Relaxed crystal structures

Li2PtO2 (Immm), relaxed in r2SCAN:
{"group": "Immm", "cell": {"a": 3.079, "b": 3.801, "c": 8.985}, "sites": [["Li", "4i", 0, 0, 0.3076], ["Pt", "2a", 0, 0, 0], ["O", "4j", 0.5, 0, 0.1512]]}

Li2YScO4 (I-4m2), relaxed in r2SCAN:
{"group": "I-4m2", "cell": {"a": 4.306, "c": 9.903}, "sites": [["Y", "2a", 0, 0, 0], ["Sc", "2c", 0, 0.5, 0.25], ["Li", "2b", 0, 0, 0.5], ["Li", "2d", 0, 0.5, 0.75], ["O", "4e", 0, 0, 0.2344], ["O", "4f", 0, 0.5, 0.0368]]}

Li2YScO4 (I-4m2), relaxed in r2SCANh:
{"group": "I-4m2", "cell": {"a": 4.297, "c": 9.87}, "sites": [["Y", "2a", 0, 0, 0], ["Sc", "2c", 0, 0.5, 0.25], ["Li", "2b", 0, 0, 0.5], ["Li", "2d", 0, 0.5, 0.75], ["O", "4e", 0, 0, 0.2349], ["O", "4f", 0, 0.5, 0.0369]]}

Li2CaZrO4 (I-4m2), relaxed in r2SCAN:
{"group": "I-4m2", "cell": {"a": 4.29, "c": 10.276}, "sites": [["Ca", "2a", 0, 0, 0], ["Zr", "2c", 0, 0.5, 0.25], ["Li", "2b", 0, 0, 0.5], ["Li", "2d", 0, 0.5, 0.75], ["O", "4e", 0, 0, 0.2418], ["O", "4f", 0, 0.5, 0.0493]]}

Li2LaScO4 (I-4m2), relaxed in r2SCAN:
{"group": "I-4m2", "cell": {"a": 4.409, "c": 10.722}, "sites": [["La", "2a", 0, 0, 0], ["Sc", "2c", 0, 0.5, 0.25], ["Li", "2b", 0, 0, 0.5], ["Li", "2d", 0, 0.5, 0.75], ["O", "4e", 0, 0, 0.2393], ["O", "4f", 0, 0.5, 0.0543]]}
